Relaxed surfaces of KCoNi2O6 (Cmcm)

Miller indices refer to the conventional cell with roughly a = 8.4 Å, b = 4.8 Å, c = 12.9 Å. A slab's termination, or an adsorbate's site, needn't be the most stable one. Unless it was free, the lattice is the bulk crystal's, which may come from another functional.

A (001) slab (4 Co, 4 K, 8 Ni and 24 O atoms), relaxed in r2SCAN+U:
40
Lattice="4.8208 0 0 0 8.3488 0 0 0 28.3071" pbc="T T F"
K 1.589 0 8.065
O 3.203 0 10.014
O 0.815 1.403 10.009
O 3.22 2.751 9.993
O 0.775 4.174 9.99
O 3.22 5.598 9.993
O 0.815 6.946 10.009
Co 2.406 4.174 10.938
Co 0.004 0 10.993
Ni 2.414 1.399 10.981
Ni 4.816 2.787 10.951
Ni 4.816 5.562 10.951
Ni 2.414 6.949 10.981
O 4.006 1.419 11.941
O 1.596 2.774 11.921
O 4.04 4.174 11.907
O 1.596 5.575 11.921
O 4.006 6.93 11.941
O 1.628 0 11.952
K 0.83 4.174 14.142
K 3.24 0 14.165
O 1.629 0 16.4
O 4.006 1.4 16.387
O 1.595 2.756 16.366
O 4.039 4.174 16.355
O 1.595 5.593 16.366
O 4.006 6.948 16.387
Ni 0.003 2.775 17.326
Co 2.414 4.174 17.315
Ni 0.003 5.574 17.326
Co 4.816 0 17.369
Ni 2.406 1.387 17.356
Ni 2.406 6.962 17.356
O 3.185 0 18.317
O 0.81 1.424 18.314
O 3.225 2.772 18.298
O 0.792 4.174 18.293
O 3.225 5.577 18.298
O 0.81 6.925 18.314
K 3.999 4.174 20.242

A (001) slab (2 Co, 2 K, 4 Ni and 12 O atoms), relaxed in r2SCAN+U with the first 7 atoms held:
20
Lattice="4.8203 0 0 2.4097 4.1748 0 0 0 26.0855" pbc="T T F"
Co 0 0 10.967
Ni 2.408 1.39 10.967
Ni 4.822 2.784 10.967
O 1.628 0 11.932
O 4.005 1.411 11.93
O 1.596 2.764 11.932
K 3.199 2.807 14.154
K 4.029 1.37 8.056
O 0.821 1.404 9.98
O 3.217 2.776 9.982
O 5.604 4.166 9.98
O 1.618 0.005 16.281
O 4.009 1.405 16.28
O 6.417 2.776 16.281
Ni 2.407 1.394 17.25
Ni 4.819 2.787 17.25
Co 4.817 0.005 17.27
O 3.196 0.004 18.187
O 5.629 1.408 18.187
O 3.219 2.773 18.184

A (001) slab (8 Co, 8 K, 16 Ni and 48 O atoms), relaxed in r2SCAN+U:
80
Lattice="8.3496 0 0 -0.0011 9.6407 0 0 0 28.3071" pbc="T T F"
K 6.965 2.438 8.006
K 2.818 7.923 8.051
O 2.765 1.55 9.998
O 5.598 1.563 10.01
O 8.338 1.594 10.007
O 1.406 3.962 9.997
O 4.179 3.994 9.994
O 6.94 3.957 10.014
O 0.01 6.409 9.995
O 2.766 6.373 10.005
O 5.579 6.375 9.998
O 1.413 8.786 10.002
O 4.178 8.821 10.001
O 6.941 8.796 9.992
Ni 6.961 7.191 10.946
Ni 1.394 2.371 10.958
Co 4.172 2.373 10.959
Ni 6.959 2.373 11.006
Co 0.005 4.784 10.961
Ni 2.785 4.772 10.952
Ni 5.561 4.782 10.961
Ni 1.389 7.185 10.974
Co 4.18 7.187 10.973
Ni 2.785 9.607 10.975
Ni 5.573 9.598 10.962
Co 8.345 9.599 10.963
O 4.176 0.745 11.931
O 1.412 0.774 11.93
O 6.939 0.76 11.943
O 0.01 3.157 11.942
O 2.762 3.185 11.917
O 5.576 3.188 11.943
O 1.411 5.59 11.926
O 4.178 5.556 11.925
O 6.94 5.603 11.92
O -0.002 7.972 11.923
O 2.767 8.004 11.94
O 5.591 8.007 11.922
K 5.538 6.396 14.143
K 5.539 1.576 14.164
K 1.371 3.994 14.156
K 1.371 8.815 14.151
O 4.178 0.735 16.382
O 1.411 0.77 16.381
O 6.94 0.782 16.387
O -0.001 3.152 16.384
O 2.768 3.183 16.367
O 5.592 3.186 16.385
O 1.411 5.594 16.377
O 4.176 5.565 16.376
O 6.939 5.58 16.364
O 0.009 7.978 16.365
O 2.762 8.005 16.39
O 5.575 8.008 16.364
Ni 1.389 2.365 17.334
Co 4.18 2.367 17.334
Ni 2.786 4.787 17.332
Ni 5.573 4.777 17.345
Co 8.345 4.778 17.345
Ni 1.394 7.191 17.349
Co 4.172 7.193 17.348
Ni 6.959 7.193 17.301
Co 0.004 9.605 17.346
Ni 5.561 9.602 17.347
Ni 6.961 2.371 17.361
Ni 2.784 9.593 17.355
O 0.01 1.589 18.312
O 2.767 1.553 18.302
O 5.579 1.555 18.31
O 1.413 3.966 18.305
O 4.178 4 18.307
O 6.941 3.976 18.315
O 2.764 6.37 18.309
O 5.598 6.384 18.298
O 8.338 6.414 18.3
O 1.406 8.782 18.31
O 4.178 8.814 18.313
O 6.94 8.777 18.293
K 2.818 3.102 20.256
K 6.964 7.258 20.301
